Relaxed structures from a DFT study of atomic Si on the Ru(10-10) surface; 1.4 Si atoms/nm²

They can include metastable forms, forms that only their symmetry keeps from distorting, and reference structures, such as a clean host or a free molecule. Many lattices were held, and may come from another functional. Learned potentials proposed many of the starting structures, and made any amorphous part.

A slab (60 Ru and 1 Si atoms), relaxed in rev-vdW-DF2 with the first 18 atoms held:
61
Lattice="8.127 0 0 0 8.5463 0 0 0 23.7" pbc="T T F"
Ru 1.355 1.068 5.5
Ru 4.064 1.068 5.5
Ru 6.772 1.068 5.5
Ru 1.355 5.341 5.5
Ru 4.064 5.341 5.5
Ru 6.772 5.341 5.5
Ru 0 3.205 6.282
Ru 2.709 3.205 6.282
Ru 5.418 3.205 6.282
Ru 0 7.478 6.282
Ru 2.709 7.478 6.282
Ru 5.418 7.478 6.282
Ru 0 1.068 7.846
Ru 2.709 1.068 7.846
Ru 5.418 1.068 7.846
Ru 0 5.341 7.846
Ru 2.709 5.341 7.846
Ru 5.418 5.341 7.846
Ru 1.354 3.206 8.596
Ru 4.063 3.204 8.602
Ru 6.772 3.205 8.596
Ru 1.354 7.478 8.596
Ru 4.063 7.479 8.602
Ru 6.772 7.478 8.596
Ru 1.35 1.069 10.181
Ru 4.063 1.069 10.185
Ru 6.777 1.069 10.181
Ru 1.354 5.342 10.18
Ru 4.063 5.342 10.187
Ru 6.772 5.342 10.18
Ru 2.706 3.202 10.946
Ru 5.419 3.202 10.947
Ru 2.706 7.481 10.947
Ru 5.42 7.481 10.947
Ru 0 3.207 10.964
Ru -0.001 7.476 10.964
Ru 2.703 1.069 12.543
Ru 5.421 1.069 12.543
Ru 2.716 5.342 12.522
Ru 5.409 5.342 12.522
Ru 8.126 5.342 12.549
Ru 8.125 1.069 12.557
Ru 1.355 3.206 13.315
Ru 4.062 3.203 13.307
Ru 6.768 3.206 13.314
Ru 1.355 7.478 13.315
Ru 4.062 7.481 13.307
Ru 6.768 7.478 13.314
Ru 1.401 5.341 14.843
Ru 6.724 5.342 14.843
Ru 1.345 1.069 14.867
Ru 4.063 1.069 14.854
Ru 6.778 1.069 14.866
Ru 4.062 5.342 14.858
Ru 2.729 3.19 15.557
Ru 5.395 3.191 15.557
Ru 8.125 3.225 15.591
Ru 2.729 7.494 15.557
Ru 5.396 7.493 15.556
Ru 8.125 7.458 15.591
Si 0 5.342 16.856

A slab (60 Ru and 1 Si atoms), relaxed in rev-vdW-DF2 with the first 18 atoms held:
61
Lattice="8.127 0 0 0 8.5463 0 0 0 23.7" pbc="T T F"
Ru 1.355 1.068 5.5
Ru 4.064 1.068 5.5
Ru 6.772 1.068 5.5
Ru 1.355 5.341 5.5
Ru 4.064 5.341 5.5
Ru 6.772 5.341 5.5
Ru 0 3.205 6.282
Ru 2.709 3.205 6.282
Ru 5.418 3.205 6.282
Ru 0 7.478 6.282
Ru 2.709 7.478 6.282
Ru 5.418 7.478 6.282
Ru 0 1.068 7.846
Ru 2.709 1.068 7.846
Ru 5.418 1.068 7.846
Ru 0 5.341 7.846
Ru 2.709 5.341 7.846
Ru 5.418 5.341 7.846
Ru 1.356 3.205 8.598
Ru 4.064 3.204 8.599
Ru 6.771 3.203 8.595
Ru 1.356 7.478 8.599
Ru 4.064 7.478 8.599
Ru 6.771 7.48 8.595
Ru 1.361 1.068 10.182
Ru 4.066 1.068 10.189
Ru 6.775 1.068 10.178
Ru 1.352 5.341 10.187
Ru 4.054 5.342 10.195
Ru 6.769 5.341 10.169
Ru 0 3.199 10.948
Ru 5.42 3.203 10.95
Ru 0 7.484 10.948
Ru 5.42 7.48 10.95
Ru 2.709 3.207 10.961
Ru 2.709 7.476 10.961
Ru 0.007 1.068 12.549
Ru 5.424 1.069 12.547
Ru 2.729 5.342 12.541
Ru 5.425 5.342 12.538
Ru 8.087 5.341 12.494
Ru 2.728 1.068 12.55
Ru 1.369 3.202 13.319
Ru 4.081 3.198 13.309
Ru 6.775 3.184 13.315
Ru 1.369 7.48 13.319
Ru 4.081 7.485 13.309
Ru 6.774 7.5 13.315
Si 1.065 5.342 14.662
Ru 1.365 1.069 14.855
Ru 4.099 1.069 14.885
Ru 6.794 1.069 14.896
Ru 4.014 5.342 14.901
Ru 6.651 5.342 14.866
Ru 2.714 3.161 15.53
Ru 2.714 7.523 15.53
Ru 0.006 3.226 15.578
Ru 5.45 3.197 15.568
Ru 0.005 7.459 15.577
Ru 5.45 7.488 15.568
Ru 2.124 5.342 16.648

A slab (60 Ru and 1 Si atoms), relaxed in rev-vdW-DF2 with the first 18 atoms held:
61
Lattice="8.127 0 0 0 8.5463 0 0 0 23.7" pbc="T T F"
Ru 1.355 1.068 5.5
Ru 4.064 1.068 5.5
Ru 6.772 1.068 5.5
Ru 1.355 5.341 5.5
Ru 4.064 5.341 5.5
Ru 6.772 5.341 5.5
Ru 0 3.205 6.282
Ru 2.709 3.205 6.282
Ru 5.418 3.205 6.282
Ru 0 7.478 6.282
Ru 2.709 7.478 6.282
Ru 5.418 7.478 6.282
Ru 0 1.068 7.846
Ru 2.709 1.068 7.846
Ru 5.418 1.068 7.846
Ru 0 5.341 7.846
Ru 2.709 5.341 7.846
Ru 5.418 5.341 7.846
Ru 1.355 3.202 8.593
Ru 4.063 3.208 8.596
Ru 6.771 3.203 8.593
Ru 1.355 7.48 8.593
Ru 4.063 7.475 8.596
Ru 6.771 7.48 8.593
Ru 1.372 1.068 10.179
Ru 4.065 1.069 10.183
Ru 6.762 1.069 10.172
Ru 1.357 5.342 10.182
Ru 4.064 5.342 10.178
Ru 6.769 5.342 10.183
Ru 0 3.215 10.953
Ru 2.711 3.214 10.958
Ru 5.418 3.216 10.953
Ru 0 7.469 10.953
Ru 2.71 7.469 10.959
Ru 5.418 7.468 10.953
Ru 2.725 1.069 12.518
Ru 5.412 1.069 12.512
Si 8.095 1.068 12.457
Ru 0.004 5.342 12.54
Ru 2.71 5.341 12.54
Ru 5.414 5.341 12.541
Ru 1.333 3.202 13.296
Ru 4.063 3.195 13.304
Ru 6.785 3.206 13.307
Ru 1.333 7.481 13.295
Ru 4.063 7.489 13.304
Ru 6.785 7.478 13.306
Ru 1.294 1.069 14.847
Ru 4.062 1.069 14.85
Ru 1.374 5.342 14.842
Ru 6.803 1.069 14.861
Ru 4.058 5.342 14.86
Ru 6.758 5.342 14.857
Ru 2.708 3.172 15.575
Ru 5.433 3.192 15.568
Ru 8.124 3.257 15.577
Ru 8.122 7.428 15.576
Ru 2.708 7.511 15.574
Ru 5.433 7.49 15.567
Ru 2.639 1.068 16.946
